Relaxed structures from a DFT study of a vacancy of Zn next to interstitial H in ZnO (P63mc)

They can include metastable forms and reference structures, such as a clean host or a free molecule. Learned potentials proposed many of the starting structures, and made any amorphous part.

A periodic cell (HO150Zn149, charge -1), relaxed in HSEsol:
300
Lattice="16.0773 0 0 -8.0386 13.9233 0 0 0 15.5023" pbc="T T T"
Zn -0.007 1.86 0.01
Zn 3.219 1.851 0
Zn 12.859 1.858 0.003
Zn 1.605 4.641 0
Zn 4.822 4.641 -0.001
Zn 8.04 4.64 -0.001
Zn 3.212 7.427 0
Zn 6.43 7.427 -0.001
Zn 4.822 10.213 0
Zn 8.045 10.209 0
Zn -6.428 12.993 0.006
Zn 6.424 12.999 0.01
O -4.828 10.189 1.946
O -1.603 10.207 1.948
O -3.2 13.01 1.946
O -0.009 1.865 1.974
O 3.209 1.865 1.967
O 6.437 1.866 1.959
O 9.65 1.858 1.961
O 12.861 1.857 1.969
O -1.609 4.639 1.965
O 1.604 4.644 1.967
O 4.821 4.645 1.966
O 8.04 4.64 1.966
O 11.254 4.637 1.961
O -3.214 7.415 1.951
O 0.001 7.424 1.961
O 3.214 7.427 1.967
O 6.426 7.426 1.966
O 9.641 7.416 1.959
O 1.61 10.21 1.961
O 4.819 10.212 1.967
O 8.028 10.211 1.967
O -6.465 13.015 1.993
O 0.01 12.998 1.951
O 3.216 12.997 1.965
O 6.419 12.998 1.974
Zn -3.221 9.284 2.545
Zn -4.822 12.066 2.49
Zn -1.612 12.071 2.545
Zn 1.604 0.936 2.589
Zn 4.825 0.925 2.558
Zn 8.037 0.927 2.569
Zn 11.252 0.928 2.584
Zn 14.467 0.929 2.592
Zn -0.002 3.718 2.59
Zn 3.214 3.716 2.583
Zn 6.43 3.714 2.579
Zn 9.647 3.712 2.58
Zn 12.86 3.715 2.584
Zn -1.61 6.5 2.575
Zn 1.605 6.499 2.584
Zn 4.821 6.499 2.585
Zn 8.037 6.497 2.579
Zn 11.254 6.499 2.569
Zn -0.004 9.284 2.57
Zn 3.212 9.283 2.584
Zn 6.427 9.282 2.583
Zn 9.65 9.282 2.558
Zn 1.605 12.067 2.575
Zn 4.817 12.066 2.59
Zn 8.03 12.066 2.589
O 4.823 0.938 4.53
O 8.042 0.93 4.537
O 3.214 3.719 4.549
O 6.431 3.717 4.546
O 9.647 3.712 4.547
O -1.606 6.495 4.542
O 8.035 6.495 4.546
O 11.254 6.494 4.537
O -3.211 9.276 4.519
O 0.005 9.279 4.537
O 6.425 9.28 4.549
O 9.638 9.277 4.53
O -4.826 12.068 4.492
O -1.6 12.065 4.519
O 1.611 12.066 4.542
O 1.604 0.937 4.556
O 11.254 0.928 4.551
O 14.467 0.929 4.559
O -0.002 3.714 4.556
O 12.861 3.713 4.551
O 1.607 6.498 4.55
O 4.821 6.499 4.551
O 3.215 9.282 4.55
O 4.821 12.067 4.556
O 8.029 12.065 4.556
Zn -4.822 10.216 5.112
Zn -1.611 10.212 5.138
Zn -6.421 12.989 5.138
Zn -3.22 12.991 5.112
Zn -0.001 1.857 5.176
Zn 3.219 1.857 5.159
Zn 6.431 1.855 5.153
Zn 9.643 1.856 5.166
Zn 12.859 1.858 5.172
Zn -1.61 4.644 5.17
Zn 1.607 4.642 5.171
Zn 4.824 4.641 5.167
Zn 8.039 4.641 5.166
Zn 11.253 4.644 5.166
Zn -3.217 7.429 5.151
Zn -0.003 7.428 5.164
Zn 3.214 7.427 5.169
Zn 6.431 7.425 5.167
Zn 9.648 7.426 5.153
Zn 1.604 10.212 5.164
Zn 4.822 10.21 5.171
Zn 8.04 10.206 5.159
Zn -0.004 12.994 5.151
Zn 3.211 12.995 5.17
Zn 6.429 12.995 5.176
O 0.001 1.856 7.143
O 3.214 1.858 7.124
O 6.435 1.857 7.116
O 9.646 1.856 7.132
O 12.861 1.856 7.138
O -1.607 4.641 7.136
O 1.607 4.642 7.136
O 4.824 4.641 7.132
O 8.039 4.641 7.131
O 11.254 4.641 7.132
O -3.216 7.422 7.114
O -0.001 7.426 7.129
O 3.215 7.426 7.134
O 6.431 7.425 7.132
O 9.648 7.421 7.116
O -4.821 10.205 7.078
O -1.606 10.209 7.101
O 1.607 10.211 7.129
O 4.822 10.21 7.136
O 8.036 10.21 7.124
O -6.429 12.994 7.112
O -3.21 12.996 7.078
O 0.003 12.997 7.114
O 3.215 12.994 7.136
O 6.431 12.994 7.143
Zn 1.615 0.922 7.743
Zn 4.827 0.916 7.728
Zn 8.034 0.924 7.75
Zn 6.432 3.707 7.75
Zn 8.044 6.499 7.75
Zn 11.256 6.503 7.75
Zn -3.218 9.287 7.727
Zn -0.009 9.287 7.746
Zn 9.658 9.285 7.728
Zn -4.806 12.057 7.704
Zn -1.613 12.067 7.727
Zn 8.048 12.064 7.743
Zn 11.251 0.928 7.755
Zn 14.469 0.928 7.757
Zn 0 3.714 7.757
Zn 3.218 3.71 7.751
Zn 9.646 3.713 7.752
Zn 12.86 3.715 7.755
Zn -1.613 6.503 7.752
Zn 1.604 6.5 7.753
Zn 4.824 6.497 7.752
Zn 3.212 9.284 7.753
Zn 6.435 9.282 7.751
Zn 1.6 12.068 7.752
Zn 4.822 12.066 7.757
O 1.614 0.914 9.719
O 4.822 0.93 9.678
O 8.037 0.924 9.712
O 11.255 0.928 9.719
O 14.472 0.926 9.723
O 0.001 3.708 9.723
O 3.215 3.712 9.714
O 6.432 3.71 9.712
O 9.649 3.711 9.716
O 12.862 3.712 9.719
O -1.61 6.497 9.714
O 1.606 6.497 9.717
O 4.822 6.498 9.716
O 8.042 6.498 9.712
O 11.257 6.501 9.712
O -3.208 9.282 9.677
O 0 9.282 9.708
O 3.215 9.284 9.717
O 6.431 9.282 9.714
O 9.644 9.282 9.678
O -4.806 12.057 9.653
O -1.604 12.06 9.677
O 1.606 12.069 9.714
O 4.828 12.068 9.723
O 8.053 12.068 9.719
Zn 0.009 1.849 10.334
Zn 3.233 1.848 10.327
Zn 6.418 1.842 10.338
Zn 9.638 1.853 10.337
Zn 12.861 1.856 10.339
Zn -1.608 4.646 10.337
Zn 1.61 4.64 10.337
Zn 4.827 4.637 10.333
Zn 8.038 4.641 10.334
Zn 11.253 4.649 10.337
Zn -3.218 7.449 10.342
Zn -0.006 7.431 10.334
Zn 3.214 7.426 10.335
Zn 6.436 7.424 10.333
Zn 9.652 7.443 10.338
Zn -1.62 10.217 10.329
Zn 1.6 10.212 10.334
Zn 4.825 10.208 10.337
Zn 8.055 10.199 10.327
Zn -6.384 12.968 10.27
Zn -0.021 12.986 10.342
Zn 3.211 12.993 10.337
Zn 6.441 12.99 10.334
Zn -4.815 10.222 10.363
Zn -3.222 12.982 10.363
O -4.852 10.113 12.245
O -3.146 13.068 12.244
O 0.021 1.832 12.302
O 3.22 1.873 12.29
O 6.442 1.883 12.295
O 9.648 1.854 12.3
O 12.871 1.851 12.304
O -1.599 4.631 12.301
O 1.608 4.639 12.302
O 4.823 4.649 12.298
O 8.04 4.64 12.297
O 11.257 4.64 12.3
O -3.202 7.421 12.299
O 0.005 7.424 12.298
O 3.214 7.426 12.3
O 6.424 7.421 12.298
O 9.629 7.403 12.295
O -1.601 10.206 12.287
O 1.612 10.207 12.298
O 4.825 10.211 12.302
O 8.027 10.197 12.29
O -6.396 12.975 12.296
O 0.011 12.985 12.299
O 3.228 12.992 12.301
O 6.463 12.989 12.302
H -5.593 12.511 12.612
Zn 4.828 0.9 12.911
Zn 8.024 0.916 12.904
Zn 11.253 0.927 12.917
Zn 14.477 0.924 12.924
Zn 1.647 0.96 12.946
Zn 0.005 3.701 12.916
Zn 3.223 3.718 12.92
Zn 6.432 3.717 12.92
Zn 9.646 3.713 12.913
Zn 12.862 3.714 12.917
Zn -1.609 6.501 12.914
Zn 1.605 6.498 12.919
Zn 4.82 6.499 12.921
Zn 8.035 6.494 12.92
Zn 11.257 6.516 12.904
Zn -3.26 9.339 12.897
Zn -0.012 9.289 12.912
Zn 3.214 9.284 12.919
Zn 6.43 9.273 12.92
Zn 9.673 9.291 12.911
Zn 8.031 12.016 12.946
Zn -1.679 12.077 12.897
Zn 1.604 12.066 12.914
Zn 4.835 12.068 12.916
O 1.595 0.942 14.889
O 8.043 0.932 14.875
O 11.256 0.928 14.883
O 14.466 0.93 14.887
O 4.826 0.953 14.883
O -0.002 3.712 14.882
O 3.212 3.717 14.886
O 6.431 3.722 14.887
O 9.647 3.712 14.881
O 12.862 3.71 14.883
O -1.605 6.492 14.882
O 1.607 6.497 14.885
O 4.819 6.499 14.886
O 8.031 6.493 14.887
O 11.252 6.492 14.875
O -3.214 9.275 14.874
O 0.002 9.281 14.88
O 3.215 9.283 14.885
O 6.425 9.283 14.886
O 9.626 9.267 14.883
O -1.601 12.069 14.874
O 1.614 12.067 14.882
O 4.823 12.069 14.882
O 8.02 12.071 14.889
O -4.86 12.088 15.023
Zn -4.83 10.25 15.426
Zn -3.253 12.981 15.426
Zn 6.432 1.856 15.491
Zn 9.644 1.855 15.495
Zn -1.609 4.642 15.5
Zn 11.254 4.643 15.495
Zn -3.219 7.434 15.481
Zn -0.005 7.429 15.496
Zn 9.647 7.425 15.491
Zn -1.621 10.218 15.476
Zn 1.602 10.212 15.496
Zn -0.009 12.994 15.481
Zn 3.213 12.995 15.5
